Relaxed structures from a DFT study of an O vacancy near the interface of amorphous HfO2 on monolayer WS2

They can include metastable forms and reference structures, such as a clean host or a free molecule. Learned potentials proposed many of the starting structures, and made any amorphous part.

A periodic cell (H8Hf46O95S32W16, charge +2), relaxed in HSE06+D3(BJ):
197
Lattice="12.6808 0 0 0 10.9819 0 0 0 19.6542" pbc="T T T"
S 1.131 1.381 1.538
S 4.298 1.386 1.538
S 7.482 1.387 1.546
S 5.893 4.129 1.539
S 12.233 4.121 1.548
S 1.147 6.86 1.528
S 4.299 6.877 1.55
S 7.484 6.877 1.545
S 2.728 9.625 1.526
S 12.234 9.626 1.518
S 10.645 1.393 1.579
S 2.713 4.122 1.554
S 9.076 4.129 1.568
S 10.648 6.857 1.553
S 5.888 9.629 1.562
S 9.04 9.648 1.57
W 2.715 0.468 3.09
W 5.886 0.476 3.095
W 9.05 0.478 3.116
W 12.238 0.457 3.094
W 1.135 3.205 3.103
W 4.306 3.212 3.091
W 7.474 3.217 3.095
W 10.658 3.225 3.122
W 2.724 5.956 3.094
W 5.892 5.962 3.089
W 9.058 5.965 3.105
W 12.247 5.958 3.09
W 1.142 8.697 3.065
W 4.301 8.708 3.094
W 7.466 8.702 3.099
W 10.656 8.705 3.078
S 1.128 1.365 4.636
S 4.299 1.383 4.642
S 2.731 4.126 4.647
S 5.888 4.135 4.638
S 1.152 6.879 4.634
S 4.308 6.876 4.641
S 7.468 6.879 4.647
S 10.653 6.88 4.633
S 2.711 9.615 4.634
S 9.063 9.598 4.627
S 12.25 9.597 4.614
S 7.456 1.395 4.656
S 10.645 1.375 4.659
S 9.054 4.137 4.656
S 12.249 4.146 4.654
S 5.883 9.625 4.652
H 8.841 10.222 6.761
H 11.404 7.385 6.864
H 8.987 3.36 6.965
O 2.383 1.91 7.152
O 12.017 2.558 7.336
O 11.797 10.661 7.344
O 12.21 7.521 7.375
O 9.014 10.887 7.433
H 6.296 5.41 7.483
Hf 10.645 1.226 7.555
O 1.645 4.732 7.702
O 6.788 6.227 7.659
O 9.01 2.906 7.821
O 3.644 6.624 7.824
O 5.388 3.948 7.904
O 4.278 9.866 7.86
O 1.866 9.789 8.008
O 11.18 5.047 8.117
Hf 1.03 2.803 8.256
Hf 3.054 0.549 8.389
O 5.113 1.175 8.423
Hf 3.647 4.731 8.384
Hf 12.611 9.293 8.43
Hf 0.195 5.87 8.544
O 7.536 9.105 8.5
Hf 3.211 8.297 8.683
Hf 6.545 2.648 8.851
Hf 5.934 10.29 8.871
O 1.308 7.501 9.125
Hf 7.244 7.192 9.232
O 1.059 1.102 9.33
Hf 9.725 4.559 9.329
O 9.136 6.538 9.26
O 10.652 8.905 9.448
O 7.416 0.825 9.46
O 10.358 0.797 9.484
O 2.942 3.082 9.465
O 5.303 8.114 9.543
Hf 9.075 10.126 9.476
O 7.788 4.085 9.772
O 0.625 4.14 10.062
O 3.179 0.066 10.404
O 3.749 5.321 10.369
O 12.107 6.51 10.393
O 0.432 9.604 10.381
O 10.861 3.242 10.572
O 5.944 2.761 10.795
O 3.07 8.226 10.793
O 5.791 10.449 10.82
O 6.534 6.107 10.947
O 8.422 8.548 10.913
Hf 10.182 7.411 10.952
Hf 1.131 0.377 11.178
Hf 2.39 3.92 11.239
O 10.053 5.397 11.217
Hf 4.676 6.979 11.189
Hf 0.828 7.812 11.258
Hf 10.234 1.558 11.412
O 8.798 10.944 11.396
Hf 6.829 1.057 11.584
Hf 7.207 4.256 11.73
Hf 11.974 4.731 11.693
O 8.364 2.512 11.851
O 1.331 5.571 11.967
Hf 4.073 10.142 11.988
O 11.973 0.677 12.134
O 1.718 2.132 12.075
O 11.627 8.273 12.109
O 5.353 8.536 12.441
O 2.095 10.109 12.496
O 4.94 0.74 12.855
Hf 8.325 9.384 12.855
O 3.812 6.592 12.988
O 9.276 7.467 13.097
O 1.288 7.724 13.191
O 12.366 3.54 13.311
O 2.864 3.973 13.327
O 8.543 4.727 13.255
O 11.692 5.992 13.349
O 7.356 0.153 13.404
O 10.052 1.719 13.429
O 6.483 3.08 13.477
O 10.024 9.828 13.64
Hf 2.149 5.937 13.935
O 6.221 5.953 13.861
Hf 1.455 2.604 14.092
Hf 11.179 7.926 14.124
Hf 11.355 0.322 14.166
Hf 8.647 2.915 14.224
Hf 5.034 7.64 14.253
Hf 1.75 9.339 14.367
Hf 8.191 6.384 14.533
O 7.203 8.408 14.474
O 12.41 9.562 14.521
O 1.721 0.517 14.639
Hf 5.92 0.926 14.622
O 3.817 9.345 14.552
Hf 5.562 4.291 14.962
Hf 11.631 4.798 15.002
O 1.069 4.562 15.182
O 12.487 1.815 15.336
O 4.793 2.405 15.42
O 3.955 5.564 15.38
O 10.043 6.15 15.353
O 2.197 7.429 15.352
O 10.169 3.388 15.467
O 7.548 1.833 15.626
O 7.555 4.609 15.597
O 10.219 0.64 15.769
O 12.28 6.923 15.795
O 5.709 10.415 15.851
O 10.267 8.716 16.045
O 2.299 2.531 16.105
O 5.215 7.809 16.262
O 1.776 9.613 16.544
O 7.856 7.039 16.608
Hf 7.023 8.914 16.578
Hf 1.292 0.691 16.669
Hf 3.934 9.473 16.82
Hf 11.246 2.206 16.963
O 11.922 4.272 17.041
O 5.5 4.384 17.002
Hf 1.176 7.631 17.143
Hf 1.305 3.939 17.203
Hf 10.643 7.101 17.229
O 12.132 0.022 17.349
Hf 4.236 2.315 17.346
Hf 10.238 10.336 17.339
O 8.116 10.431 17.309
O 3.316 0.462 17.41
Hf 3.96 5.916 17.41
Hf 7.782 1.579 17.612
Hf 7.399 5.178 17.57
O 1.872 5.833 17.633
O 0.479 2.234 17.925
O 3.216 7.882 17.869
O 5.876 1.544 18.113
O 3.272 3.925 18.085
O 9.817 1.33 18.151
O 7.992 3.445 18.186
O 5.648 9.296 18.173
O 9.385 5.724 18.252
O 12.251 7.545 18.275
O 5.769 6.229 18.545
O 9.851 8.61 18.52
H 5.851 10.076 18.7
H 9.77 4.998 18.75
H 5.843 7.082 18.985
H 10.165 8.473 19.417

A periodic cell (H8Hf46O95S32W16, charge +1, net moment 1 μB), relaxed in HSE06+D3(BJ):
197
Lattice="12.6808 0 0 0 10.9819 0 0 0 19.6542" pbc="T T T"
S 1.234 1.338 1.537
S 4.395 1.343 1.539
S 7.569 1.342 1.529
S 5.982 4.083 1.531
S 9.172 4.078 1.541
S 12.337 4.077 1.535
S 1.241 6.829 1.523
S 7.571 6.835 1.527
S 10.75 6.824 1.517
S 2.829 9.588 1.53
S 12.342 9.587 1.511
S 10.751 1.349 1.56
S 2.813 4.078 1.552
S 4.388 6.844 1.552
S 5.983 9.584 1.553
S 9.157 9.595 1.555
W 2.814 0.428 3.093
W 5.984 0.43 3.091
W 9.149 0.437 3.091
W 12.337 0.415 3.087
W 1.232 3.164 3.1
W 4.405 3.17 3.092
W 7.572 3.175 3.076
W 10.754 3.183 3.102
W 2.817 5.915 3.09
W 5.988 5.918 3.079
W 9.157 5.919 3.072
W 12.338 5.917 3.073
W 1.241 8.661 3.067
W 4.402 8.669 3.096
W 7.564 8.658 3.084
W 10.764 8.657 3.061
S 1.22 1.325 4.635
S 4.401 1.341 4.644
S 10.736 1.336 4.639
S 7.562 1.353 4.639
S 2.827 4.087 4.647
S 5.993 4.093 4.629
S 9.152 4.098 4.635
S 12.339 4.107 4.64
S 1.239 6.835 4.628
S 4.407 6.83 4.636
S 7.574 6.831 4.627
S 10.742 6.831 4.61
S 2.811 9.574 4.638
S 5.99 9.579 4.649
S 9.166 9.555 4.599
S 12.344 9.556 4.611
H 8.957 10.128 6.717
H 11.317 7.393 6.932
H 8.982 3.407 7.149
O 2.396 1.941 7.157
O 12.032 2.56 7.306
O 11.868 10.649 7.313
H 6.32 5.466 7.444
O 12.153 7.489 7.398
O 9.109 10.8 7.386
Hf 10.695 1.19 7.542
O 6.71 6.34 7.588
O 1.601 4.752 7.699
O 3.632 6.627 7.737
O 5.351 3.909 7.813
O 8.945 2.85 7.94
O 4.303 9.829 7.865
O 1.893 9.781 8.005
O 5.145 1.14 8.33
Hf 1.034 2.813 8.266
Hf 3.641 4.74 8.323
Hf 3.087 0.537 8.35
O 11.091 4.955 8.37
Hf 12.642 9.282 8.443
O 7.545 9.02 8.535
Hf 0.127 5.848 8.583
Hf 6.58 2.636 8.742
Hf 3.243 8.263 8.677
Hf 5.965 10.26 8.891
O 1.294 7.508 9.099
O 7.469 0.738 9.305
O 1.038 1.131 9.329
Hf 7.209 7.076 9.287
O 9.134 6.465 9.402
O 10.688 8.882 9.443
Hf 9.086 10.097 9.443
O 10.432 0.766 9.456
O 2.962 3.122 9.469
O 7.514 4.432 9.579
Hf 9.625 4.434 9.593
O 5.295 8.09 9.611
O 0.725 4.196 10.1
O 3.155 0.137 10.349
O 3.752 5.396 10.289
O 12.154 6.524 10.435
O 0.45 9.655 10.395
O 5.94 2.657 10.627
O 11.105 3.253 10.627
O 3.048 8.236 10.781
O 5.798 10.59 10.828
O 8.445 8.56 10.891
Hf 10.201 7.392 10.952
O 8.546 2.688 11.065
O 6.497 6.205 11.124
Hf 1.142 0.459 11.2
Hf 2.492 3.961 11.238
Hf 0.883 7.866 11.227
Hf 10.305 1.601 11.345
Hf 4.616 6.969 11.317
O 8.855 10.968 11.348
O 10.186 5.383 11.398
Hf 7.071 1.109 11.497
Hf 7.01 4.205 11.613
Hf 12.1 4.741 11.74
Hf 4.053 10.218 11.916
O 1.419 5.591 11.984
O 1.744 2.243 12.113
O 11.659 8.235 12.142
O 12.016 0.75 12.185
O 5.218 8.597 12.511
O 2.103 10.263 12.536
Hf 8.285 9.332 12.805
O 9.293 7.434 13.04
O 4.624 0.675 13.056
O 6.882 2.502 13.103
O 8.29 4.709 13.127
O 1.581 7.908 13.069
O 3.853 6.479 13.166
O 7.176 10.921 13.24
O 9.841 1.743 13.328
O 12.356 3.602 13.389
O 2.91 4.031 13.513
O 9.988 9.857 13.541
O 12.175 6.163 13.676
Hf 1.855 6.102 14.004
Hf 11.073 7.978 14.086
Hf 11.219 0.395 14.151
Hf 1.406 2.616 14.165
O 6.082 5.962 14.257
Hf 8.589 3.047 14.363
Hf 5.081 7.758 14.364
O 7.209 8.345 14.434
Hf 1.648 9.469 14.422
Hf 5.941 0.929 14.511
Hf 4.688 4.503 14.531
Hf 8.112 6.323 14.476
O 12.296 9.622 14.532
O 1.781 0.567 14.699
O 3.608 9.101 14.857
O 4.835 2.53 15.193
Hf 11.625 4.815 15.226
O 10.055 6.216 15.195
O 1.025 4.57 15.302
O 12.507 1.787 15.352
O 1.381 7.542 15.397
O 10.251 3.307 15.501
O 3.465 5.84 15.503
O 7.565 1.818 15.599
O 7.878 4.569 15.588
O 5.738 10.326 15.706
O 10.241 0.57 15.831
O 10.028 8.732 15.906
O 2.341 2.626 16.112
O 5.274 7.821 16.399
O 12.05 6.522 16.499
O 7.899 6.986 16.54
O 5.335 4.555 16.628
Hf 7.096 8.935 16.639
Hf 1.347 0.744 16.736
O 1.699 9.689 16.657
Hf 3.933 9.523 16.873
Hf 11.294 2.105 17.058
Hf 4.288 2.465 17.157
O 11.918 4.086 17.179
Hf 10.246 7.146 17.166
O 8.131 10.542 17.19
O 3.389 0.554 17.333
Hf 1.304 4.001 17.305
Hf 0.89 7.737 17.282
O 12.132 0.157 17.424
Hf 7.262 5.106 17.399
Hf 10.323 10.211 17.371
Hf 3.856 6.012 17.491
Hf 7.801 1.577 17.569
O 3.102 7.933 17.833
O 1.706 5.931 17.875
O 5.853 1.577 17.971
O 0.637 2.231 18.024
O 11.695 8.487 17.957
O 3.311 4.011 18.083
O 9.806 1.302 18.209
O 7.854 3.459 18.199
O 5.68 9.487 18.173
O 9.229 5.679 18.262
O 9.075 8.558 18.306
H 5.849 10.369 18.53
O 5.71 6.097 18.566
H 9.6 4.908 18.697
H 5.871 6.818 19.178
H 8.994 8.482 19.258

A periodic cell (H8Hf46O95S32W16, charge +1, net moment 1 μB), relaxed in HSE06+D3(BJ):
197
Lattice="12.6808 0 0 0 10.9819 0 0 0 19.6542" pbc="T T T"
S 7.613 1.446 1.547
S 6.026 4.182 1.55
S 1.282 6.929 1.532
S 7.613 6.936 1.536
S 10.791 6.923 1.53
S 2.87 9.693 1.538
S 12.382 9.693 1.522
S 1.276 1.443 1.555
S 4.435 1.449 1.555
S 10.793 1.453 1.573
S 2.856 4.182 1.567
S 9.213 4.178 1.56
S 12.379 4.177 1.552
S 4.437 6.946 1.556
S 6.028 9.696 1.564
S 9.203 9.702 1.554
W 2.856 0.531 3.108
W 6.027 0.537 3.106
W 9.194 0.538 3.104
W 12.378 0.52 3.104
W 1.276 3.268 3.118
W 4.446 3.275 3.109
W 7.614 3.276 3.097
W 10.796 3.282 3.12
W 2.862 6.02 3.099
W 6.031 6.021 3.092
W 9.198 6.022 3.087
W 12.38 6.018 3.087
W 1.282 8.763 3.075
W 4.446 8.772 3.101
W 7.611 8.764 3.089
W 10.804 8.761 3.07
S 6.034 4.198 4.648
S 1.282 6.94 4.638
S 4.451 6.937 4.645
S 7.615 6.939 4.638
S 10.784 6.936 4.62
S 2.853 9.673 4.645
S 9.21 9.659 4.613
S 12.387 9.657 4.621
S 1.264 1.43 4.656
S 4.441 1.445 4.66
S 10.777 1.437 4.66
S 7.607 1.453 4.656
S 2.869 4.196 4.662
S 9.195 4.202 4.651
S 12.38 4.208 4.659
S 6.035 9.681 4.655
H 8.926 10.238 6.762
H 11.328 7.435 6.949
H 9.046 3.435 7.077
O 2.455 2.063 7.253
O 11.787 10.705 7.326
O 12.008 2.61 7.391
O 12.171 7.57 7.393
O 9.031 10.908 7.442
H 6.308 5.403 7.543
Hf 10.643 1.272 7.635
O 1.592 4.793 7.694
O 6.851 6.194 7.682
O 3.628 6.63 7.702
O 4.277 9.861 7.827
O 9.026 2.911 7.89
O 5.345 3.95 7.936
O 1.873 9.83 7.97
O 11.049 5.153 8.208
Hf 3.577 4.752 8.349
Hf 3.042 0.572 8.37
O 5.11 1.156 8.377
Hf 0.999 2.888 8.359
Hf 12.62 9.349 8.406
O 7.555 9.079 8.498
Hf 0.134 5.886 8.618
Hf 3.235 8.277 8.623
Hf 5.945 10.273 8.828
Hf 6.517 2.636 8.851
O 1.306 7.578 9.1
O 1.042 1.145 9.336
Hf 7.23 7.179 9.279
O 7.403 0.794 9.438
O 9.105 6.493 9.431
O 10.363 0.785 9.538
Hf 9.712 4.534 9.495
O 5.293 8.074 9.507
O 10.675 8.898 9.46
Hf 9.077 10.111 9.488
O 2.905 3.194 9.617
O 7.718 4.078 9.833
O 0.387 4.211 9.908
O 3.689 5.489 10.252
O 3.155 0.175 10.387
O 0.416 9.751 10.363
O 12.274 6.568 10.516
O 5.828 2.643 10.749
O 10.822 3.198 10.693
O 3.099 8.332 10.747
O 5.752 10.391 10.77
O 8.432 8.541 10.91
O 6.514 6.168 11.006
Hf 10.235 7.409 10.977
Hf 1.134 0.528 11.218
Hf 4.654 6.986 11.245
Hf 0.885 8.019 11.2
O 10.288 5.424 11.323
O 8.753 10.915 11.388
Hf 10.158 1.536 11.497
Hf 2.977 3.909 11.498
Hf 6.802 0.993 11.582
Hf 12.161 4.656 11.713
Hf 6.944 4.215 11.755
O 8.253 2.457 11.877
Hf 4.015 10.14 11.9
O 1.529 5.171 12.084
O 11.989 0.739 12.19
O 1.825 2.239 12.159
O 11.673 8.285 12.164
O 5.203 8.535 12.544
O 2.059 10.194 12.512
O 4.909 0.66 12.867
Hf 8.3 9.322 12.851
O 3.775 6.439 12.997
O 9.309 7.416 13.036
O 1.575 7.791 13.03
O 8.41 4.72 13.098
O 7.299 0.033 13.37
O 12.328 3.501 13.405
O 9.957 1.647 13.499
O 6.375 3.01 13.511
O 12.172 6.074 13.591
O 10.016 9.805 13.565
O 3.15 3.8 13.689
O 6.114 5.825 14.009
Hf 1.958 6.002 13.989
Hf 11.104 7.88 14.096
Hf 11.299 0.296 14.197
Hf 1.426 2.556 14.195
Hf 8.565 2.975 14.254
Hf 4.999 7.538 14.348
O 7.185 8.282 14.441
Hf 1.674 9.361 14.413
Hf 8.123 6.272 14.452
Hf 5.934 0.828 14.642
Hf 4.967 4.168 14.592
O 12.332 9.489 14.594
O 1.764 0.478 14.705
O 3.651 9.062 14.824
Hf 11.627 4.715 15.137
O 10.058 6.126 15.165
O 1.079 4.482 15.264
O 12.51 1.72 15.384
O 4.727 2.241 15.404
O 3.668 5.844 15.382
O 1.503 7.441 15.369
O 10.182 3.273 15.491
O 7.826 4.503 15.535
O 7.559 1.741 15.576
O 5.706 10.265 15.804
O 10.269 0.476 15.857
O 10.018 8.644 15.911
O 2.294 2.494 16.187
O 12.077 6.517 16.343
O 5.281 7.711 16.361
O 7.907 6.888 16.528
O 5.38 4.413 16.63
Hf 7.109 8.813 16.626
O 1.718 9.59 16.636
Hf 1.314 0.65 16.765
Hf 3.943 9.419 16.882
Hf 11.262 2.045 17.049
O 11.911 4.046 17.113
Hf 10.279 7.054 17.135
Hf 0.907 7.652 17.235
O 8.132 10.438 17.168
Hf 4.241 2.285 17.327
Hf 1.283 3.911 17.3
O 12.133 0.061 17.445
Hf 7.302 5.006 17.381
Hf 3.884 5.927 17.414
Hf 10.321 10.122 17.389
O 3.34 0.422 17.466
Hf 7.814 1.478 17.556
O 1.711 5.851 17.795
O 3.128 7.829 17.821
O 0.562 2.168 18.046
O 11.719 8.362 17.955
O 5.888 1.483 18.056
O 3.305 3.952 18.073
O 9.801 1.194 18.218
O 7.922 3.362 18.16
O 5.702 9.275 18.196
O 9.255 5.603 18.25
O 9.094 8.458 18.308
O 5.715 6.003 18.524
H 9.625 4.838 18.696
H 5.901 10.096 18.66
H 5.858 6.767 19.09
H 9.01 8.295 19.248

A periodic cell (H8Hf46O95S32W16), relaxed in HSE06+D3(BJ):
197
Lattice="12.6808 0 0 0 10.9819 0 0 0 19.6542" pbc="T T T"
S 1.294 1.34 1.544
S 4.451 1.344 1.547
S 7.622 1.342 1.532
S 6.036 4.085 1.534
S 9.229 4.077 1.539
S 12.398 4.078 1.54
S 1.301 6.829 1.534
S 7.625 6.834 1.526
S 10.81 6.823 1.518
S 2.886 9.589 1.54
S 12.403 9.586 1.516
S 10.81 1.348 1.558
S 2.871 4.081 1.563
S 4.443 6.845 1.561
S 6.039 9.584 1.557
S 9.218 9.595 1.554
W 2.871 0.429 3.103
W 6.041 0.43 3.097
W 9.207 0.438 3.09
W 12.395 0.416 3.092
W 1.29 3.165 3.109
W 4.463 3.171 3.1
W 7.629 3.175 3.077
W 10.811 3.182 3.101
W 2.876 5.917 3.102
W 6.046 5.919 3.083
W 9.214 5.919 3.07
W 12.396 5.916 3.08
W 1.299 8.661 3.077
W 4.46 8.67 3.105
W 7.623 8.658 3.084
W 10.822 8.656 3.062
S 1.276 1.327 4.645
S 10.792 1.337 4.641
S 7.622 1.354 4.641
S 6.054 4.094 4.634
S 9.21 4.098 4.633
S 12.392 4.104 4.646
S 1.293 6.836 4.64
S 4.47 6.832 4.644
S 7.634 6.831 4.628
S 10.796 6.831 4.611
S 2.869 9.575 4.648
S 9.226 9.555 4.598
S 12.398 9.557 4.617
S 4.459 1.342 4.653
S 2.885 4.088 4.658
S 6.052 9.579 4.654
H 9.009 10.113 6.713
H 11.28 7.388 7.001
O 2.421 1.946 7.193
H 9.019 3.409 7.178
O 12.057 2.554 7.34
O 11.889 10.634 7.318
O 12.143 7.474 7.414
O 9.135 10.79 7.381
H 6.316 5.439 7.456
Hf 10.724 1.18 7.57
O 1.574 4.742 7.649
O 6.716 6.315 7.573
O 3.61 6.639 7.607
O 5.331 3.898 7.789
O 8.955 2.829 7.949
O 4.299 9.78 7.876
O 1.903 9.74 8.012
Hf 3.601 4.759 8.248
Hf 3.079 0.49 8.347
O 5.142 1.102 8.298
Hf 1.056 2.817 8.32
O 11.056 4.948 8.421
O 7.543 9.001 8.521
Hf 12.652 9.262 8.46
Hf 0.114 5.815 8.61
Hf 6.559 2.62 8.715
Hf 3.262 8.194 8.698
Hf 5.962 10.237 8.888
O 1.296 7.486 9.113
O 7.472 0.711 9.282
O 1.048 1.109 9.333
Hf 7.186 7.066 9.282
O 9.103 6.429 9.442
O 10.682 8.853 9.439
Hf 9.086 10.074 9.441
O 10.453 0.733 9.47
O 2.987 3.175 9.495
O 7.464 4.401 9.58
Hf 9.585 4.402 9.649
O 5.277 8.04 9.611
O 0.726 4.234 10.058
O 3.614 5.567 10.126
O 3.157 0.132 10.345
O 0.449 9.661 10.405
O 12.151 6.531 10.457
O 5.924 2.595 10.587
O 11.123 3.222 10.627
O 3.053 8.24 10.835
O 5.797 10.57 10.821
O 8.439 8.553 10.883
O 8.556 2.664 11.042
Hf 10.192 7.366 10.963
O 6.514 6.218 11.11
Hf 1.158 0.482 11.221
Hf 0.889 7.873 11.236
Hf 10.304 1.586 11.35
Hf 2.645 4.026 11.295
O 8.86 10.95 11.34
O 10.211 5.355 11.425
Hf 4.611 6.864 11.373
Hf 7.085 1.101 11.467
Hf 6.857 4.207 11.609
Hf 12.136 4.713 11.707
Hf 4.04 10.143 11.879
O 1.438 5.589 11.992
O 1.738 2.293 12.092
O 11.635 8.242 12.149
O 12.026 0.756 12.214
O 5.242 8.56 12.5
O 2.095 10.262 12.539
Hf 8.265 9.33 12.795
O 9.273 7.429 13.031
O 4.568 0.591 13.069
O 6.843 2.485 13.071
O 8.198 4.714 13.092
O 1.52 7.923 13.095
O 3.781 6.545 13.239
O 7.16 10.924 13.221
O 9.819 1.736 13.327
O 12.323 3.613 13.396
O 9.963 9.858 13.546
O 2.815 4.056 13.56
O 12.176 6.178 13.703
Hf 1.805 6.113 14.034
Hf 11.056 7.981 14.084
Hf 11.194 0.394 14.162
Hf 1.358 2.629 14.154
Hf 8.55 3.056 14.323
O 6.043 6.006 14.274
Hf 4.635 4.524 14.418
Hf 5.064 7.798 14.375
O 7.21 8.363 14.442
Hf 1.622 9.484 14.429
Hf 5.895 0.927 14.471
Hf 8.076 6.325 14.455
O 12.266 9.625 14.556
O 1.735 0.578 14.696
O 3.574 9.116 14.877
O 4.799 2.558 15.127
Hf 11.585 4.821 15.226
O 10.024 6.229 15.187
O 0.971 4.577 15.326
O 12.47 1.796 15.36
O 1.356 7.562 15.424
O 10.21 3.312 15.486
O 3.418 5.809 15.521
O 7.536 1.829 15.565
O 7.86 4.575 15.566
O 5.724 10.324 15.688
O 10.208 0.576 15.838
O 9.988 8.746 15.916
O 2.304 2.636 16.111
O 5.255 7.838 16.414
O 12.012 6.534 16.514
O 7.87 6.986 16.533
O 5.318 4.537 16.637
Hf 7.081 8.945 16.63
Hf 1.324 0.761 16.738
O 1.67 9.706 16.678
Hf 3.908 9.538 16.884
Hf 11.258 2.113 17.058
Hf 4.273 2.516 17.102
O 11.871 4.093 17.187
Hf 10.204 7.154 17.162
O 8.104 10.558 17.198
O 3.372 0.574 17.31
Hf 1.266 4.013 17.308
Hf 0.858 7.748 17.297
O 12.1 0.168 17.434
Hf 7.223 5.107 17.373
Hf 10.293 10.219 17.38
Hf 7.773 1.595 17.529
Hf 3.829 6.009 17.477
O 3.077 7.94 17.839
O 5.826 1.604 17.929
O 1.667 5.941 17.893
O 0.604 2.243 18.031
O 11.651 8.499 17.973
O 3.278 4.021 18.079
O 9.773 1.316 18.213
O 7.839 3.47 18.185
O 5.659 9.518 18.175
O 9.197 5.692 18.27
O 9.021 8.562 18.306
H 5.832 10.41 18.504
O 5.688 6.112 18.564
H 9.567 4.902 18.669
H 5.849 6.889 19.103
H 8.931 8.462 19.254

A periodic cell (H8Hf46O95S32W16), relaxed in HSE06+D3(BJ):
197
Lattice="12.6808 0 0 0 10.9819 0 0 0 19.6542" pbc="T T T"
S 7.641 1.437 1.548
S 1.315 6.921 1.539
S 7.642 6.927 1.536
S 10.824 6.915 1.53
S 2.902 9.684 1.545
S 12.416 9.683 1.525
S 1.309 1.435 1.557
S 4.468 1.44 1.56
S 10.825 1.443 1.571
S 2.888 4.175 1.572
S 6.056 4.175 1.55
S 9.243 4.168 1.558
S 12.412 4.169 1.554
S 4.467 6.938 1.561
S 6.058 9.686 1.568
S 9.235 9.693 1.556
W 2.887 0.523 3.113
W 6.058 0.528 3.11
W 9.226 0.53 3.104
W 12.409 0.512 3.105
W 1.307 3.26 3.121
W 4.478 3.266 3.113
W 7.645 3.268 3.097
W 10.827 3.272 3.119
W 2.894 6.012 3.106
W 6.062 6.013 3.094
W 9.23 6.013 3.085
W 12.411 6.009 3.091
W 1.314 8.755 3.082
W 4.477 8.764 3.107
W 7.643 8.754 3.091
W 10.836 8.752 3.071
S 9.227 4.193 4.65
S 1.311 6.931 4.645
S 7.648 6.929 4.64
S 10.813 6.926 4.621
S 12.416 9.65 4.626
S 9.243 9.65 4.613
S 1.294 1.422 4.659
S 4.473 1.437 4.665
S 7.639 1.445 4.657
S 10.809 1.428 4.66
S 2.9 4.186 4.667
S 6.067 4.19 4.65
S 12.409 4.197 4.662
S 4.485 6.929 4.65
S 2.885 9.666 4.652
S 6.068 9.672 4.66
H 8.984 10.21 6.761
H 11.291 7.432 7.003
H 9.139 3.424 7.092
O 2.466 2.004 7.258
O 11.827 10.671 7.349
O 12.056 2.575 7.389
O 12.156 7.548 7.406
O 9.075 10.885 7.437
H 6.315 5.376 7.554
O 3.629 6.621 7.625
Hf 10.685 1.247 7.662
O 1.583 4.758 7.665
O 6.852 6.176 7.671
O 4.284 9.79 7.841
O 9.091 2.882 7.891
O 5.335 3.928 7.915
O 1.887 9.764 7.989
O 11.026 5.111 8.211
O 5.108 1.105 8.343
Hf 3.568 4.754 8.309
Hf 3.043 0.497 8.368
Hf 1.037 2.851 8.379
Hf 12.634 9.31 8.448
O 7.56 9.057 8.484
Hf 0.117 5.843 8.603
Hf 3.258 8.202 8.668
Hf 6.498 2.601 8.836
Hf 5.951 10.242 8.824
O 1.315 7.516 9.101
Hf 7.22 7.16 9.279
O 7.414 0.766 9.404
O 1.06 1.105 9.354
O 9.104 6.477 9.431
Hf 9.683 4.514 9.512
O 5.287 8.004 9.534
O 10.678 8.887 9.468
Hf 9.076 10.095 9.49
O 10.385 0.757 9.555
O 2.925 3.218 9.606
O 7.683 4.057 9.793
O 0.393 4.194 9.905
O 3.591 5.572 10.17
O 3.176 0.126 10.375
O 0.459 9.696 10.405
O 12.228 6.551 10.481
O 5.822 2.58 10.713
O 10.825 3.185 10.687
O 3.101 8.282 10.802
O 5.787 10.349 10.764
O 8.428 8.538 10.905
O 6.565 6.161 11.007
Hf 10.22 7.393 10.983
Hf 1.165 0.513 11.25
Hf 0.898 7.937 11.207
O 10.275 5.404 11.346
Hf 4.679 6.863 11.314
O 8.754 10.908 11.383
Hf 10.155 1.53 11.502
Hf 2.978 3.986 11.478
Hf 6.807 0.974 11.576
Hf 6.854 4.196 11.736
Hf 12.157 4.658 11.698
O 8.251 2.446 11.859
Hf 4.038 10.072 11.883
O 1.503 5.291 12.038
O 1.821 2.257 12.149
O 12.003 0.734 12.201
O 11.662 8.253 12.162
O 5.239 8.497 12.549
O 2.12 10.236 12.556
O 4.929 0.624 12.836
Hf 8.29 9.326 12.853
O 9.296 7.423 13.036
O 8.342 4.736 13.077
O 3.712 6.518 13.076
O 1.518 7.841 13.066
O 7.31 0.044 13.379
O 12.326 3.526 13.396
O 9.96 1.667 13.498
O 6.388 2.979 13.509
O 12.172 6.09 13.619
O 10.014 9.815 13.557
O 3.009 3.887 13.682
Hf 1.899 6.028 14.005
O 6.087 5.876 14.07
Hf 11.094 7.896 14.096
Hf 11.29 0.31 14.208
Hf 1.389 2.579 14.184
Hf 8.538 2.995 14.223
Hf 4.883 4.203 14.429
Hf 8.099 6.282 14.441
Hf 4.97 7.57 14.378
Hf 1.661 9.396 14.432
O 7.194 8.317 14.457
Hf 5.916 0.861 14.618
O 12.313 9.504 14.611
O 1.717 0.508 14.716
O 3.634 9.103 14.851
Hf 11.595 4.737 15.156
O 10.04 6.154 15.165
O 4.655 2.277 15.297
O 1.026 4.512 15.295
O 12.479 1.755 15.393
O 3.626 5.851 15.407
O 1.485 7.473 15.396
O 10.167 3.287 15.485
O 7.85 4.518 15.524
O 7.545 1.762 15.565
O 5.7 10.297 15.798
O 10.247 0.49 15.86
O 9.983 8.671 15.921
O 2.264 2.537 16.186
O 12.048 6.544 16.363
O 5.268 7.746 16.389
O 7.878 6.9 16.529
O 5.361 4.385 16.603
Hf 7.1 8.839 16.614
O 1.697 9.627 16.661
Hf 1.303 0.69 16.776
Hf 3.932 9.465 16.898
Hf 11.235 2.07 17.051
O 11.869 4.074 17.139
Hf 10.242 7.075 17.137
Hf 4.242 2.379 17.241
O 8.114 10.463 17.191
Hf 1.251 3.947 17.31
Hf 7.26 5.006 17.346
Hf 0.884 7.684 17.251
O 3.337 0.476 17.434
Hf 3.861 5.949 17.407
Hf 10.302 10.144 17.396
O 12.112 0.092 17.454
Hf 7.79 1.505 17.535
O 1.677 5.884 17.823
O 3.111 7.859 17.829
O 5.858 1.527 18.006
O 11.684 8.394 17.967
O 0.54 2.201 18.058
O 3.279 3.989 18.07
O 9.779 1.222 18.224
O 7.904 3.384 18.163
O 5.689 9.331 18.203
O 9.225 5.622 18.252
O 9.059 8.473 18.314
O 5.694 6.013 18.519
H 5.895 10.174 18.622
H 9.594 4.835 18.657
H 5.849 6.817 19.021
H 8.962 8.296 19.25
